Relaxed structures: Cmc21 Ge2ON2(110) on R-3c IrF3(01-12)

1 cell of Ge2ON2(110) on 1 of IrF3(01-12), with [001] along [2-1-10]; the film is strained by −2.3% and −4.3% in the plane and +1.8% along its normal. The learned potential PET-MAD placed the film on the substrate, for up to three pairs of terminations. DFT then relaxed up to 6 Å on each side of the interface, with the rest of the substrate held and the rest of the film rigid, and the same atoms of each slab alone.

The interface (36 F, 16 Ge, 12 Ir, 16 N and 8 O atoms), relaxed in r2SCAN+rVV10:
88
Lattice="4.8882 0 0 0 5.3411 0 0 0 53.76" pbc="T T F"
F 3.962 2.572 6.75
F 0.706 0.537 7.74
F 1.525 3.2 7.763
Ir 4.795 2.254 8.44
Ir 2.336 4.909 8.437
F 3.151 1.306 9.069
F 4.015 3.982 9.072
F 0.826 1.972 10.253
F 1.572 4.66 10.253
F 4.098 0.012 11.412
F 3.241 2.683 11.416
Ir 0 1.739 12.06
Ir 2.449 4.412 12.055
F 1.655 0.795 12.702
F 0.789 3.466 12.702
F 4.023 1.518 13.862
F 3.309 4.189 13.862
F 1.655 2.24 15.024
F 0.789 4.911 15.024
Ir 0 1.301 15.66
Ir 2.444 3.972 15.66
F 3.234 0.362 16.296
F 4.099 3.032 16.296
F 0.865 1.084 17.457
F 1.579 3.755 17.457
F 3.234 1.807 18.617
F 4.099 4.477 18.617
Ir 0 0.867 19.254
Ir 2.444 3.538 19.254
F 0.789 2.599 19.89
F 1.655 5.269 19.89
F 4.023 0.651 21.051
F 3.309 3.321 21.051
F 1.655 1.373 22.212
F 0.789 4.044 22.212
Ir 0.001 0.43 22.849
Ir 2.448 3.103 22.853
F 4.098 2.159 23.495
F 3.242 4.827 23.494
F 0.841 0.206 24.645
F 1.606 2.912 24.678
F 3.258 0.815 25.812
F 4.132 3.5 25.83
Ir 2.486 2.547 26.432
Ir 0.012 5.228 26.509
F 0.842 1.604 27.102
F 1.703 4.302 27.107
F 3.39 2.097 28.196
N 4.238 4.867 28.387
Ge 3.354 0.698 29.421
O 1.397 2.868 29.37
Ge 0.542 4.333 29.627
N 1.768 0.252 30.112
Ge 1.023 1.766 30.693
N 4.138 1.602 30.831
O 4.32 4.298 31.081
Ge 3.549 2.94 31.923
N 1.758 2.721 32.063
Ge 1.08 2.426 33.704
N 4.201 2.79 33.652
O 1.583 0.796 34.102
N 1.745 3.486 35.031
Ge 3.522 3.359 35.281
Ge 1.079 5.13 35.449
N 4.19 5.001 35.701
O 4.026 2.351 36.628
N 1.748 0.42 37.028
Ge 3.523 0.721 37.025
Ge 1.08 0.036 38.679
N 4.193 0.338 38.677
O 1.583 3.747 39.077
N 1.745 1.096 40.006
Ge 3.522 0.969 40.256
Ge 1.079 2.74 40.424
N 4.19 2.611 40.676
O 4.026 5.302 41.603
N 1.748 3.371 42.003
Ge 3.523 3.672 42
Ge 1.085 2.918 43.639
N 4.195 3.237 43.642
O 1.523 1.259 43.979
N 1.744 3.974 44.976
Ge 3.523 3.896 45.198
Ge 1.111 0.298 45.427
N 4.204 0.184 45.589
Ge 3.322 1.32 46.629
O 4.046 2.89 46.583
N 1.68 0.98 46.997

The strained slab of Cmc21 Ge2ON2(110) alone (16 Ge, 16 N and 8 O atoms), relaxed in r2SCAN+rVV10:
40
Lattice="4.8882 0 0 0 5.3411 0 0 0 32" pbc="T T F"
N 4.097 5.101 6.843
Ge 0.855 4.763 7.212
O 1.606 3.205 7.278
N 1.744 0.572 8.247
Ge 3.537 0.452 8.412
Ge 1.065 2.199 8.652
N 4.175 2.115 8.874
O 3.95 4.833 9.861
N 1.736 2.852 10.207
Ge 3.516 3.175 10.209
Ge 1.065 2.424 11.852
N 4.179 2.733 11.85
O 1.568 0.794 12.249
N 1.73 3.484 13.178
Ge 3.507 3.357 13.428
Ge 1.064 5.128 13.596
N 4.175 4.999 13.848
O 4.011 2.349 14.775
N 1.733 0.418 15.175
Ge 3.508 0.719 15.172
Ge 1.065 0.034 16.827
N 4.178 0.336 16.825
O 1.568 3.745 17.224
N 1.73 1.094 18.153
Ge 3.507 0.967 18.404
Ge 1.064 2.738 18.571
N 4.175 2.609 18.823
O 4.011 5.3 19.75
Ge 3.508 3.67 20.147
N 1.733 3.369 20.15
Ge 1.07 2.916 21.786
N 4.18 3.235 21.789
O 1.508 1.257 22.126
N 1.729 3.972 23.123
Ge 3.508 3.894 23.345
Ge 1.096 0.296 23.575
N 4.189 0.182 23.736
O 4.031 2.888 24.73
Ge 3.307 1.318 24.776
N 1.665 0.978 25.145
